Relaxed point defects in Sr2MgBi2 (Cmc21)

Each is one defect in a periodic cell, named by the atoms that it adds and removes. Nearby atoms may have rearranged, and its site needn't be the most stable one. Unless it was free, the lattice is the bulk crystal's, which may come from another functional.

One Bi vacancy (Bi19Mg10Sr20, charge -3, atomic moments summing to 0.4 μB), relaxed in r2SCAN+rVV10:
49
Lattice="-2.4301 -9.0809 -7.9895 2.4301 -9.0809 7.9895 -9.7204 0 7.9895" pbc="T T T"
Sr -2.404 -9.556 -3.986
Mg -4.576 -7.08 -2.748
Bi -4.822 -10.281 -1.7
Sr -2.404 -12.736 -1.386
Sr -2.434 -8.166 -0.216
Sr -7.255 -8.538 -0.023
Mg -9.691 -10.78 1.249
Mg -4.778 -10.781 1.217
Mg -0.106 -10.808 1.175
Mg -2.4 -1.816 1.261
Bi -2.416 -12.298 2.01
Bi -7.246 -12.182 2.016
Bi 0.067 -3.156 2.067
Bi -4.887 -3.116 2.144
Bi -2.386 -16.982 2.208
Bi -9.721 -7.862 2.246
Bi -0.037 -7.911 2.275
Bi -4.855 -7.836 2.321
Sr -4.84 -14.528 2.518
Sr -2.418 -5.377 2.694
Sr -7.397 -5.363 2.799
Sr 0.037 -14.437 3.11
Sr -2.444 -9.657 3.974
Sr -7.327 -9.499 4.028
Sr -4.781 -0.363 4.045
Mg -7.321 -16.449 5.234
Mg -4.82 -7.366 5.343
Mg -0.041 -7.397 5.259
Mg -9.972 -7.078 5.281
Bi -9.765 -15.066 5.855
Bi -4.882 -15.08 5.872
Bi -7.25 -6.016 6.116
Bi -2.408 -5.971 6.118
Bi -4.832 -10.371 6.27
Bi -0.003 -10.377 6.261
Bi -9.74 -10.283 6.258
Bi -7.309 -1.246 6.253
Sr -7.323 -12.813 6.532
Sr -4.856 -3.651 6.568
Sr -9.841 -3.841 6.692
Sr -2.311 -12.987 6.75
Sr -9.71 -17.62 7.968
Sr -7.314 -8.705 7.98
Sr -2.417 -8.71 8.013
Mg -4.879 -10.843 9.284
Bi -7.349 -12.204 9.882
Bi -4.866 -7.928 10.245
Sr -7.254 -5.45 10.462
Sr -7.314 -9.621 11.977

One Bi vacancy (Bi19Mg10Sr20, charge -1), relaxed in r2SCAN+rVV10:
49
Lattice="-2.4301 -9.0809 -7.9895 2.4301 -9.0809 7.9895 -9.7204 0 7.9895" pbc="T T T"
Sr -2.384 -9.644 -4.012
Mg -4.64 -7.059 -2.68
Bi -4.79 -10.263 -1.705
Sr -2.402 -12.785 -1.273
Sr -2.403 -8.308 -0.178
Sr -7.257 -8.605 -0.016
Mg -9.702 -10.828 1.205
Mg -4.779 -10.799 1.242
Mg -0.062 -10.815 1.252
Mg -2.417 -1.747 1.259
Bi 0.004 -3.199 1.901
Bi -7.252 -12.192 1.988
Bi -4.855 -3.117 2.041
Bi -2.407 -12.285 2.109
Bi -2.373 -16.97 2.264
Bi -9.721 -7.917 2.252
Bi -4.817 -7.853 2.275
Bi -0.045 -7.857 2.267
Sr -4.863 -14.513 2.605
Sr -7.3 -5.431 2.618
Sr -2.442 -5.361 2.818
Sr 0.013 -14.543 2.909
Sr -2.447 -9.593 3.999
Sr -7.31 -9.541 4.009
Sr -4.782 -0.395 4.039
Mg -7.319 -16.438 5.256
Mg -0.036 -7.367 5.265
Mg -4.835 -7.346 5.294
Mg -9.885 -7.201 5.27
Bi -9.758 -15.067 5.929
Bi -4.917 -15.075 5.966
Bi -7.264 -5.983 5.98
Bi -2.422 -5.98 6.129
Bi -7.285 -1.24 6.225
Bi -0.01 -10.362 6.261
Bi -9.73 -10.318 6.291
Bi -4.883 -10.313 6.293
Sr -9.696 -3.728 6.487
Sr -7.331 -12.804 6.641
Sr -2.521 -12.815 6.603
Sr -4.851 -3.665 6.579
Sr -9.71 -17.671 7.966
Sr -2.428 -8.675 8.029
Sr -7.32 -8.603 7.971
Mg -4.894 -10.824 9.311
Bi -7.329 -12.239 10.045
Bi -4.867 -7.903 10.258
Sr -7.259 -5.403 10.555
Sr -7.314 -9.537 11.981

One Bi vacancy (Bi19Mg10Sr20, charge -2, atomic moments summing to 0.2 μB), relaxed in r2SCAN+rVV10:
49
Lattice="-2.4301 -9.0809 -7.9895 2.4301 -9.0809 7.9895 -9.7204 0 7.9895" pbc="T T T"
Sr -2.406 -9.541 -3.999
Mg -4.65 -7.124 -2.741
Bi -4.803 -10.263 -1.696
Sr -2.398 -12.742 -1.377
Sr -2.43 -8.115 -0.236
Sr -7.255 -8.553 -0.027
Mg -9.694 -10.779 1.248
Mg -4.77 -10.788 1.226
Mg -0.099 -10.816 1.2
Mg -2.397 -1.793 1.265
Bi -2.411 -12.328 2.034
Bi -7.252 -12.176 2.01
Bi 0.056 -3.152 2.058
Bi -4.868 -3.112 2.129
Bi -2.399 -16.979 2.204
Bi -9.708 -7.865 2.242
Bi -0.049 -7.901 2.268
Bi -4.822 -7.844 2.296
Sr -4.875 -14.532 2.499
Sr -7.32 -5.398 2.723
Sr -2.411 -5.368 2.74
Sr 0.007 -14.516 3.054
Sr -2.441 -9.667 3.976
Sr -7.308 -9.503 4.02
Sr -4.792 -0.375 4.044
Mg -7.329 -16.446 5.233
Mg -4.804 -7.36 5.322
Mg -0.052 -7.39 5.262
Mg -9.903 -7.126 5.283
Bi -9.77 -15.065 5.861
Bi -4.906 -15.069 5.879
Bi -7.237 -5.996 6.057
Bi -2.412 -5.964 6.148
Bi -4.849 -10.366 6.28
Bi -0.003 -10.393 6.264
Bi -9.746 -10.269 6.273
Bi -7.306 -1.236 6.252
Sr -7.339 -12.807 6.565
Sr -4.852 -3.639 6.576
Sr -2.393 -12.946 6.746
Sr -9.759 -3.796 6.691
Sr -9.714 -17.621 7.965
Sr -7.31 -8.668 7.976
Sr -2.426 -8.718 8.01
Mg -4.889 -10.853 9.307
Bi -7.348 -12.25 9.958
Bi -4.874 -7.934 10.247
Sr -7.258 -5.439 10.479
Sr -7.323 -9.595 11.979

One interstitial Bi atom (Bi21Mg10Sr20, charge -1), loosely relaxed in r2SCAN+rVV10:
51
Lattice="-2.4301 -9.0809 -7.9895 2.4301 -9.0809 7.9895 -9.7204 0 7.9895" pbc="T T T"
Sr -2.419 -10.043 -4.015
Mg -4.805 -7.495 -2.687
Bi -2.431 -6.009 -1.951
Bi -4.889 -10.356 -1.566
Sr -2.262 -12.838 -0.99
Sr -2.414 -8.811 -0.018
Sr -7.251 -8.557 0.003
Mg -9.545 -10.786 1.239
Mg -2.397 -1.82 1.182
Bi 0.168 -3.141 1.264
Mg -4.869 -10.859 1.409
Mg 0.063 -10.814 1.417
Sr -2.511 -5.502 1.551
Bi -4.89 -3.147 1.773
Bi -7.269 -12.286 2.194
Bi -0.021 -7.872 2.244
Bi -2.38 -12.22 2.321
Bi -9.721 -7.974 2.321
Bi -4.82 -7.901 2.307
Bi -2.358 -17.133 2.355
Sr -4.813 -14.617 2.481
Sr -7.226 -5.448 2.506
Sr 0.015 -14.655 2.562
Sr -2.403 -9.405 4.041
Bi -1.008 -4.198 3.987
Sr -4.808 -0.65 3.979
Sr -7.25 -9.518 4.054
Mg -0.071 -7.019 5.208
Mg -7.192 -16.452 5.276
Mg -9.764 -7.465 5.263
Mg -4.794 -7.244 5.309
Bi -7.327 -5.97 5.857
Sr -9.718 -3.632 5.938
Bi -4.789 -15.036 5.957
Bi -9.6 -15.108 6.214
Bi 0.007 -10.206 6.203
Bi -7.228 -1.2 6.237
Sr -2.439 -12.677 6.278
Bi -9.647 -10.359 6.345
Bi -4.881 -10.22 6.298
Bi -2.481 -5.917 6.531
Sr -7.208 -12.771 6.667
Sr -4.941 -3.71 6.791
Sr -9.691 -17.841 8.008
Sr -7.281 -8.452 8.01
Sr -2.389 -8.771 8.063
Mg -4.922 -10.793 9.268
Bi -7.263 -12.256 10.183
Bi -4.851 -7.869 10.3
Sr -7.484 -5.246 10.917
Sr -7.316 -9.362 12.011

One interstitial Bi atom (Bi21Mg10Sr20, charge -3), loosely relaxed in r2SCAN+rVV10:
51
Lattice="-2.4301 -9.0809 -7.9895 2.4301 -9.0809 7.9895 -9.7204 0 7.9895" pbc="T T T"
Sr -2.413 -9.122 -3.842
Mg -5.051 -7.307 -2.828
Bi -2.634 -5.911 -2.563
Sr -2.428 -12.57 -1.697
Bi -4.903 -10.2 -1.734
Sr -7.326 -8.713 0.026
Sr -2.28 -8.216 -0.015
Sr -0.025 -17.887 0.095
Bi -0.015 -5.663 0.231
Mg -4.8 -10.788 1.161
Mg 0.012 -10.797 1.307
Mg -2.362 -1.897 1.42
Mg -9.798 -10.881 1.473
Bi -2.442 -12.298 1.77
Sr -0.083 -14.569 2.113
Bi -7.268 -12.187 2.087
Bi -4.891 -3.159 2.092
Bi -2.553 -17.05 2.242
Bi -4.743 -7.963 2.235
Sr -7.234 -5.519 2.241
Bi -9.703 -7.898 2.259
Sr -4.853 -14.495 2.546
Bi -0.06 -8.168 2.665
Sr -2.301 -5.439 2.782
Bi 0.007 -2.926 2.803
Sr -2.461 -9.874 4.004
Sr -7.272 -9.4 4.033
Sr -4.936 -0.517 4.02
Mg -4.661 -7.377 5.179
Mg -7.336 -16.432 5.388
Mg -0.049 -7.499 5.507
Bi -7.044 -5.942 5.482
Mg -9.665 -7.175 5.587
Sr -9.704 -3.693 5.756
Bi -4.952 -14.985 6.112
Bi -9.774 -15.084 6.241
Bi -4.891 -10.3 6.334
Bi -2.383 -5.955 6.258
Bi -7.32 -1.262 6.347
Bi 0.024 -10.424 6.403
Bi -9.662 -10.17 6.355
Sr -7.35 -12.653 6.62
Sr -4.875 -3.718 6.648
Sr -2.35 -12.873 6.76
Sr -2.456 -8.758 8.045
Sr -7.409 -8.165 8.018
Mg -4.953 -10.795 9.29
Bi -7.292 -12.283 10.09
Bi -4.898 -7.837 10.336
Sr -7.434 -5.376 10.77
Sr -7.27 -9.532 12.041

One interstitial Bi atom (Bi21Mg10Sr20, charge +2, atomic moments summing to 0.6 μB), relaxed in r2SCAN+rVV10:
51
Lattice="-2.4301 -9.0809 -7.9895 2.4301 -9.0809 7.9895 -9.7204 0 7.9895" pbc="T T T"
Sr -2.437 -9.544 -3.944
Mg -4.935 -7.403 -2.731
Bi -2.467 -5.986 -2.276
Bi -4.846 -10.316 -1.703
Sr -2.441 -12.712 -1.268
Sr 0.001 -17.852 0.022
Sr -7.266 -8.706 0.004
Sr -2.471 -8.492 0.004
Bi 0.057 -5.731 0.442
Mg -9.665 -10.9 1.225
Mg -2.499 -1.784 1.209
Mg -4.82 -10.842 1.287
Mg -0.011 -10.816 1.293
Bi -4.911 -3.138 1.923
Bi -7.245 -12.241 2.051
Bi -2.399 -12.226 2.113
Bi -0.008 -3.142 2.068
Bi -9.729 -8.003 2.221
Bi -2.439 -17.048 2.286
Sr -0.005 -14.601 2.259
Bi -4.861 -7.892 2.294
Sr -7.304 -5.48 2.261
Bi -0.052 -7.922 2.538
Sr -4.818 -14.503 2.683
Sr -2.614 -5.34 2.88
Sr -7.284 -9.576 4.012
Sr -4.871 -0.56 4
Sr -2.542 -9.574 4.061
Mg -9.715 -7.385 5.122
Mg -4.846 -7.349 5.287
Mg -7.237 -16.41 5.398
Mg -0.023 -7.282 5.527
Bi -7.309 -5.899 5.715
Sr -9.784 -3.58 5.72
Bi -4.853 -15.01 6.15
Bi -0.021 -10.225 6.204
Bi -2.469 -5.915 6.174
Bi -9.701 -15.028 6.285
Bi -4.905 -10.243 6.346
Bi -7.286 -1.243 6.26
Bi -9.714 -10.22 6.35
Sr -2.414 -12.749 6.512
Sr -7.277 -12.686 6.699
Sr -4.898 -3.697 6.681
Sr -2.477 -8.619 8.05
Sr -7.265 -8.427 8.005
Mg -4.916 -10.76 9.314
Bi -7.311 -12.17 10.15
Bi -4.85 -7.794 10.337
Sr -7.159 -5.311 10.969
Sr -7.206 -9.373 12.025

One interstitial Bi atom (Bi21Mg10Sr20, charge -2, atomic moments summing to 0.5 μB), relaxed in r2SCAN+rVV10:
51
Lattice="-2.4301 -9.0809 -7.9895 2.4301 -9.0809 7.9895 -9.7204 0 7.9895" pbc="T T T"
Sr -2.42 -9.166 -3.863
Mg -5.024 -7.316 -2.797
Bi -2.591 -5.917 -2.514
Sr -2.433 -12.582 -1.694
Bi -4.902 -10.217 -1.734
Sr -7.322 -8.703 0.024
Sr -2.334 -8.313 -0.032
Sr -0.015 -17.874 0.092
Bi 0.016 -5.956 0.332
Mg -4.813 -10.796 1.177
Mg 0.019 -10.809 1.27
Mg -2.392 -1.832 1.408
Mg -9.776 -10.856 1.46
Bi -2.435 -12.274 1.808
Bi -4.886 -3.146 2.029
Sr -0.068 -14.559 2.144
Bi -7.266 -12.192 2.089
Bi -2.542 -17.024 2.248
Bi -4.767 -7.938 2.239
Sr -7.247 -5.493 2.239
Bi -9.7 -7.895 2.263
Sr -4.846 -14.488 2.57
Bi -0.046 -8.135 2.645
Bi -0.002 -2.931 2.666
Sr -2.364 -5.397 2.775
Sr -2.491 -9.801 3.999
Sr -7.275 -9.424 4.018
Sr -4.924 -0.531 4.013
Mg -4.714 -7.348 5.192
Mg -7.323 -16.43 5.386
Mg -0.034 -7.436 5.517
Mg -9.662 -7.251 5.525
Bi -7.1 -5.893 5.507
Sr -9.736 -3.707 5.958
Bi -4.937 -14.989 6.114
Bi -9.756 -15.064 6.249
Bi -2.404 -5.939 6.223
Bi -4.896 -10.274 6.327
Bi -9.666 -10.207 6.33
Bi -7.311 -1.266 6.343
Bi 0.008 -10.367 6.355
Sr -7.332 -12.659 6.63
Sr -2.374 -12.832 6.681
Sr -4.879 -3.71 6.672
Sr -2.463 -8.721 8.044
Sr -7.341 -8.258 7.984
Mg -4.944 -10.794 9.288
Bi -7.293 -12.263 10.115
Bi -4.891 -7.835 10.341
Sr -7.38 -5.352 10.79
Sr -7.245 -9.542 12.048

Bi in place of one Sr atom (Bi21Mg10Sr19, charge -3), relaxed in r2SCAN+rVV10:
50
Lattice="-2.4301 -9.0809 -7.9895 2.4301 -9.0809 7.9895 -9.7204 0 7.9895" pbc="T T T"
Sr -2.464 -9.357 -4.067
Bi -2.558 -5.984 -3.023
Mg -5.032 -7.383 -2.905
Bi -4.901 -10.223 -1.792
Sr -2.442 -12.671 -1.67
Bi -1.521 -5.105 -0.225
Sr -7.316 -8.644 -0.052
Sr -2.487 -8.31 -0.135
Sr -0.039 -17.354 0.002
Mg -4.799 -10.858 1.135
Mg -2.303 -2.001 1.149
Mg -0.091 -10.848 1.237
Mg -9.826 -10.836 1.279
Bi -2.422 -12.36 1.789
Bi -7.298 -12.253 1.862
Bi -4.923 -3.176 2.036
Bi -2.55 -17.099 2.178
Bi -9.663 -7.943 2.213
Bi -0.083 -7.977 2.277
Bi -4.866 -7.945 2.267
Sr -4.813 -14.523 2.419
Sr -7.303 -5.509 2.503
Bi 0.031 -3.163 2.481
Sr -2.544 -5.442 2.843
Sr -2.435 -9.799 3.891
Sr -7.309 -9.659 3.924
Sr -4.934 -0.517 3.913
Mg -7.274 -16.369 5.151
Mg -4.835 -7.441 5.249
Mg -0.098 -7.375 5.214
Mg -9.708 -7.322 5.237
Sr -9.68 -3.562 5.531
Bi -9.761 -14.992 5.658
Bi -4.897 -14.961 5.97
Bi -7.255 -5.969 5.975
Bi -4.864 -10.417 6.22
Bi 0.073 -10.24 6.222
Bi -2.482 -5.982 6.191
Bi -9.75 -10.226 6.251
Bi -7.372 -1.132 6.256
Sr -4.896 -3.627 6.491
Sr -2.172 -12.954 6.71
Sr -7.397 -12.8 6.694
Sr -2.419 -8.803 7.938
Sr -7.307 -8.683 7.936
Mg -4.918 -10.874 9.248
Bi -7.337 -12.222 10.029
Bi -4.844 -7.87 10.145
Sr -7.357 -5.456 10.245
Sr -7.296 -9.359 11.902

Bi in place of one Sr atom (Bi21Mg10Sr19, charge -5), relaxed in r2SCAN+rVV10:
50
Lattice="-2.4301 -9.0809 -7.9895 2.4301 -9.0809 7.9895 -9.7204 0 7.9895" pbc="T T T"
Sr -2.403 -9.233 -4.041
Mg -4.918 -7.277 -2.719
Bi -2.451 -5.917 -1.94
Sr -2.534 -12.563 -1.696
Bi -4.857 -10.145 -1.644
Sr -7.425 -8.602 0.036
Sr -2.403 -8.541 0.062
Mg -10.107 -10.532 1.08
Mg -2.004 -1.432 1.069
Sr -0.009 -14.9 1.154
Mg -4.871 -10.798 1.301
Mg -0.051 -10.84 1.267
Bi -2.447 -12.293 1.886
Bi -4.732 -3.06 1.971
Bi -7.335 -12.1 2.135
Bi -2.51 -16.893 2.346
Bi 0.036 -7.952 2.433
Bi -4.88 -7.802 2.355
Bi -9.597 -7.661 2.449
Bi 0.001 -3.142 2.405
Sr -4.932 -14.531 2.564
Sr -2.402 -5.425 2.682
Sr -7.224 -5.206 3.009
Sr -2.4 -9.604 4.015
Sr -7.324 -9.437 4.033
Sr -4.861 -0.488 4.046
Mg -4.825 -7.364 5.399
Mg -9.655 -7.226 5.411
Mg -7.637 -16.52 5.584
Bi -9.756 -14.422 5.583
Mg 0.379 -7.511 5.805
Bi -5.03 -15.114 5.943
Bi -0.272 -10.667 6.148
Bi -2.306 -6.095 6.106
Bi -7.007 -1.747 6.074
Sr -7.242 -12.621 6.345
Bi -4.862 -10.274 6.276
Bi -9.747 -10.153 6.291
Bi -7.212 -5.94 6.373
Sr -2.578 -12.929 6.725
Sr -4.615 -3.773 6.826
Sr -9.775 -3.568 6.952
Bi -9.559 -17.737 7.424
Sr -7.305 -8.762 8.112
Sr -2.412 -8.79 8.064
Mg -4.86 -10.903 9.305
Bi -7.337 -12.327 9.829
Sr -7.269 -5.457 10.334
Bi -4.926 -7.996 10.379
Sr -7.293 -9.839 12.135

Bi in place of one Sr atom (Bi21Mg10Sr19, charge -2, atomic moments summing to 0.6 μB), relaxed in r2SCAN+rVV10:
50
Lattice="-2.4301 -9.0809 -7.9895 2.4301 -9.0809 7.9895 -9.7204 0 7.9895" pbc="T T T"
Sr -2.46 -9.368 -4.08
Mg -5.012 -7.371 -2.903
Bi -2.51 -5.974 -2.915
Bi -4.897 -10.237 -1.814
Sr -2.444 -12.682 -1.626
Sr -7.305 -8.64 -0.057
Sr -2.52 -8.41 -0.115
Bi -1.349 -5.218 -0.111
Sr -0.031 -17.358 -0.004
Mg -4.807 -10.874 1.138
Mg -0.087 -10.865 1.217
Mg -9.815 -10.826 1.243
Mg -2.352 -1.851 1.237
Bi -2.416 -12.364 1.814
Bi -7.305 -12.255 1.838
Bi -4.915 -3.161 2.02
Bi -2.526 -17.045 2.177
Bi -9.667 -7.944 2.199
Bi -0.101 -7.932 2.243
Bi -4.866 -7.941 2.263
Sr -4.839 -14.52 2.411
Bi -0.003 -3.155 2.374
Sr -7.304 -5.505 2.487
Sr -2.6 -5.417 2.904
Sr -2.455 -9.79 3.887
Sr -7.295 -9.686 3.901
Sr -4.932 -0.493 3.903
Mg -7.279 -16.366 5.135
Mg -9.666 -7.365 5.17
Mg -0.11 -7.357 5.222
Mg -4.839 -7.456 5.253
Sr -9.642 -3.57 5.544
Bi -9.772 -14.996 5.651
Bi -4.893 -14.966 5.955
Bi -7.255 -5.978 5.958
Bi -4.87 -10.42 6.223
Bi 0.062 -10.266 6.224
Bi -9.749 -10.246 6.231
Bi -2.488 -5.981 6.216
Bi -7.369 -1.116 6.237
Sr -4.911 -3.624 6.478
Sr -2.226 -12.942 6.697
Sr -7.398 -12.816 6.71
Sr -7.312 -8.681 7.926
Sr -2.436 -8.79 7.951
Mg -4.931 -10.867 9.253
Bi -7.347 -12.226 10.043
Bi -4.858 -7.867 10.137
Sr -7.331 -5.437 10.261
Sr -7.304 -9.355 11.887

Bi in place of one Sr atom (Bi21Mg10Sr19, charge -4, atomic moments summing to 0.5 μB), relaxed in r2SCAN+rVV10:
50
Lattice="-2.4301 -9.0809 -7.9895 2.4301 -9.0809 7.9895 -9.7204 0 7.9895" pbc="T T T"
Sr -2.465 -9.216 -3.943
Mg -4.878 -7.187 -2.678
Sr -2.572 -12.598 -1.724
Bi -2.449 -5.87 -1.676
Bi -4.971 -10.136 -1.614
Bi -10.841 -9.158 -0.685
Sr -2.485 -8.636 0.105
Sr -7.53 -8.463 0.085
Sr 0.096 -14.967 1.186
Mg -0.095 -10.899 1.248
Mg -2.151 -1.497 1.191
Mg -4.954 -10.751 1.339
Mg -9.888 -10.581 1.625
Bi -2.503 -12.272 1.897
Bi -4.671 -3.038 1.887
Bi -7.379 -12.109 2.19
Bi -2.456 -16.851 2.299
Bi -0.034 -7.96 2.356
Bi -4.942 -7.794 2.378
Sr -2.447 -5.426 2.504
Bi -0.028 -3.104 2.465
Sr -4.916 -14.491 2.563
Bi -9.625 -7.641 2.627
Sr -7.281 -5.122 3.144
Sr -2.476 -9.603 4.016
Sr -4.792 -0.435 3.985
Sr -7.322 -9.378 4.124
Bi -7.142 -2.309 5.089
Mg -7.455 -16.364 5.31
Mg -4.881 -7.371 5.439
Mg 0.071 -7.449 5.392
Mg -9.715 -7.211 5.561
Bi -9.851 -14.745 5.756
Bi -4.951 -14.992 5.933
Bi -2.421 -6.002 6.015
Bi -0.1 -10.341 6.239
Sr -7.336 -12.656 6.26
Bi -4.869 -10.288 6.331
Bi -9.809 -10.193 6.294
Bi -7.262 -6.049 6.542
Sr -2.473 -12.751 6.63
Sr -4.774 -3.741 6.805
Sr -9.65 -3.502 6.955
Sr -2.443 -8.703 8.042
Sr -7.307 -8.893 8.16
Mg -4.825 -10.865 9.586
Bi -7.372 -12.309 9.713
Bi -4.896 -7.876 10.31
Sr -7.344 -5.49 10.369
Sr -7.31 -9.749 12.063

Sr in place of one Bi atom (Bi19Mg10Sr21, charge +1, atomic moments summing to 0.5 μB), relaxed in r2SCAN+rVV10:
50
Lattice="-2.4301 -9.0809 -7.9895 2.4301 -9.0809 7.9895 -9.7204 0 7.9895" pbc="T T T"
Sr -2.385 -9.877 -4.063
Mg -4.541 -7.418 -2.616
Bi -4.87 -10.592 -1.771
Sr -2.282 -12.923 -1.065
Sr -7.225 -8.609 -0.057
Sr -2.45 -5.476 -0.113
Sr -2.457 -9.042 -0.042
Mg -2.351 -1.705 1.093
Mg -9.726 -10.806 1.168
Mg -4.908 -10.906 1.323
Mg 0.041 -10.85 1.329
Bi -0.046 -3.324 1.566
Bi -4.79 -3.196 1.594
Bi -0.146 -7.681 2.138
Bi -7.319 -12.187 2.164
Bi -2.415 -12.194 2.234
Bi -4.751 -7.713 2.16
Bi -2.337 -17.036 2.301
Bi -9.784 -7.913 2.279
Sr -4.845 -14.625 2.444
Sr -7.265 -5.423 2.47
Sr 0.014 -14.563 2.938
Sr -2.453 -4.879 3.423
Sr -4.776 -0.603 3.923
Sr -7.352 -9.41 4.009
Sr -2.445 -9.342 3.95
Mg -7.195 -16.435 5.152
Mg -4.862 -7.271 5.32
Mg -0.047 -7.279 5.292
Mg -10.078 -7.314 5.392
Bi -9.678 -15.06 5.838
Bi -4.753 -15.12 5.88
Sr -2.644 -12.592 5.935
Bi -7.375 -5.984 5.86
Sr -9.539 -3.487 5.941
Bi 0.018 -10.262 6.118
Bi -4.93 -10.191 6.204
Bi -7.222 -1.134 6.191
Bi -9.682 -10.446 6.288
Bi -2.445 -5.967 6.448
Sr -7.228 -12.813 6.582
Sr -5.011 -3.737 6.827
Sr -9.694 -17.617 7.913
Sr -7.373 -8.54 7.919
Sr -2.401 -8.807 8.004
Mg -4.918 -10.823 9.193
Bi -7.283 -12.23 10.12
Bi -4.842 -7.918 10.176
Sr -7.285 -5.391 10.513
Sr -7.326 -9.326 11.899

Sr in place of one Bi atom (Bi19Mg10Sr21, charge +3), relaxed in r2SCAN+rVV10:
50
Lattice="-2.4301 -9.0809 -7.9895 2.4301 -9.0809 7.9895 -9.7204 0 7.9895" pbc="T T T"
Sr -2.353 -9.844 -4.108
Mg -4.69 -7.511 -2.764
Bi -4.876 -10.57 -1.787
Sr -2.276 -12.898 -1.033
Sr -7.233 -8.685 -0.052
Sr -2.466 -9.1 -0.003
Sr -2.46 -5.573 0.496
Mg -2.389 -1.727 1.033
Mg -9.697 -10.859 1.215
Mg -4.918 -10.928 1.422
Mg 0.085 -10.798 1.356
Bi -0.051 -3.318 1.604
Bi -4.812 -3.195 1.589
Bi -4.78 -7.793 2.135
Sr 0.037 -14.623 2.229
Bi -9.774 -7.956 2.234
Bi -0.105 -7.703 2.162
Bi -2.355 -17.076 2.272
Bi -7.315 -12.234 2.262
Bi -2.379 -12.185 2.253
Sr -7.272 -5.449 2.341
Sr -4.819 -14.626 2.498
Sr -2.477 -4.137 3.834
Sr -4.867 -0.604 3.9
Sr -7.331 -9.394 3.997
Sr -2.439 -9.308 3.952
Mg -7.194 -16.459 5.227
Mg -4.861 -7.233 5.228
Mg -10.004 -7.369 5.282
Mg -0.042 -7.237 5.278
Bi -7.406 -5.953 5.758
Bi -4.708 -15.131 5.966
Sr -2.636 -12.552 5.995
Sr -9.569 -3.517 5.97
Bi -9.657 -15.085 6.068
Bi -0.002 -10.275 6.108
Bi -4.924 -10.154 6.21
Bi -7.218 -1.205 6.207
Bi -9.694 -10.369 6.283
Sr -7.199 -12.727 6.5
Bi -2.465 -5.963 6.459
Sr -5.068 -3.815 6.97
Sr -9.693 -17.809 7.9
Sr -7.347 -8.443 7.924
Sr -2.432 -8.772 8.012
Mg -4.95 -10.798 9.182
Bi -7.277 -12.244 10.115
Bi -4.861 -7.878 10.226
Sr -7.314 -5.384 10.72
Sr -7.312 -9.372 11.9

Sr in place of one Bi atom (Bi19Mg10Sr21, charge +5), loosely relaxed in r2SCAN+rVV10:
50
Lattice="-2.4301 -9.0809 -7.9895 2.4301 -9.0809 7.9895 -9.7204 0 7.9895" pbc="T T T"
Sr -2.341 -9.341 -3.928
Mg -4.878 -7.254 -2.788
Bi -2.414 -5.741 -2.153
Bi -4.853 -10.162 -1.769
Sr -2.433 -12.583 -1.566
Sr -2.433 -8.411 -0.054
Sr -7.332 -8.572 0.017
Sr -0.054 -17.958 0.114
Mg -0.021 -10.744 1.026
Mg -4.863 -10.736 1.172
Mg -9.672 -10.801 1.424
Sr 0.001 -14.638 1.791
Bi -2.375 -12.13 1.945
Bi -7.223 -12.169 2.024
Bi -9.714 -7.857 2.236
Bi -4.922 -7.707 2.2
Mg -2.473 -1.758 2.224
Bi -2.453 -16.992 2.256
Bi 0.009 -7.988 2.405
Bi -4.946 -3.1 2.38
Bi 0.043 -3.122 2.362
Sr -4.812 -14.411 2.534
Sr -7.432 -5.35 2.748
Sr -2.48 -5.379 2.774
Sr -2.7 -9.382 3.857
Sr -7.204 -9.493 3.984
Sr -4.995 -0.294 4.155
Sr -0.037 -11.95 4.285
Mg -0.013 -6.992 5.097
Mg -9.64 -7.244 5.191
Mg -4.814 -7.286 5.307
Mg -7.364 -16.427 5.417
Bi -4.944 -15.087 5.907
Bi -7.206 -5.987 6.048
Bi -9.768 -15.113 6.236
Bi -9.67 -10.15 6.21
Bi -2.399 -5.953 6.167
Bi -4.673 -10.379 6.324
Bi -7.459 -1.316 6.345
Sr -7.261 -12.694 6.465
Sr -4.84 -3.616 6.569
Sr -2.724 -13.177 7.223
Sr -9.45 -4.043 7.178
Sr -7.218 -8.595 8.011
Sr -2.442 -8.627 8.103
Mg -4.84 -10.754 9.342
Bi -7.359 -12.119 9.95
Bi -4.824 -7.774 10.279
Sr -7.144 -5.349 10.755
Sr -7.059 -9.394 11.9

Sr in place of one Bi atom (Bi19Mg10Sr21, charge -1), relaxed in r2SCAN+rVV10:
50
Lattice="-2.4301 -9.0809 -7.9895 2.4301 -9.0809 7.9895 -9.7204 0 7.9895" pbc="T T T"
Sr -2.39 -9.822 -4.026
Mg -4.427 -7.282 -2.526
Bi -4.875 -10.693 -1.784
Sr -2.272 -12.953 -1.061
Sr -2.468 -9.023 -0.108
Sr -7.205 -8.585 -0.075
Sr -2.459 -5.499 -0.112
Mg -2.332 -1.689 1.078
Mg -9.722 -10.76 1.176
Mg -4.902 -10.931 1.288
Mg 0.024 -10.873 1.3
Bi -0.031 -3.291 1.614
Bi -4.79 -3.174 1.609
Bi -0.156 -7.706 2.116
Bi -7.326 -12.182 2.176
Bi -2.422 -12.213 2.233
Bi -4.756 -7.713 2.163
Bi -2.329 -17.015 2.273
Bi -9.779 -7.891 2.267
Sr -4.848 -14.636 2.423
Sr -7.257 -5.414 2.526
Sr 0.012 -14.531 3.179
Sr -2.46 -4.834 3.444
Sr -2.447 -9.367 3.928
Sr -4.737 -0.564 3.934
Sr -7.369 -9.39 4.013
Mg -7.213 -16.434 5.124
Mg -4.828 -7.267 5.333
Mg -0.068 -7.302 5.278
Mg -10.158 -7.185 5.485
Bi -9.697 -15.067 5.741
Bi -4.792 -15.125 5.828
Sr -2.624 -12.645 5.946
Bi -7.33 -6.016 5.884
Sr -9.562 -3.524 5.976
Bi 0.019 -10.284 6.095
Bi -4.925 -10.214 6.186
Bi -7.23 -1.137 6.181
Bi -9.677 -10.505 6.283
Bi -2.425 -5.983 6.447
Sr -7.245 -12.856 6.58
Sr -5.021 -3.74 6.826
Sr -9.698 -17.549 7.9
Sr -7.385 -8.584 7.904
Sr -2.39 -8.827 7.992
Mg -4.919 -10.833 9.186
Bi -7.287 -12.244 10.104
Bi -4.844 -7.937 10.154
Sr -7.294 -5.414 10.423
Sr -7.34 -9.333 11.88
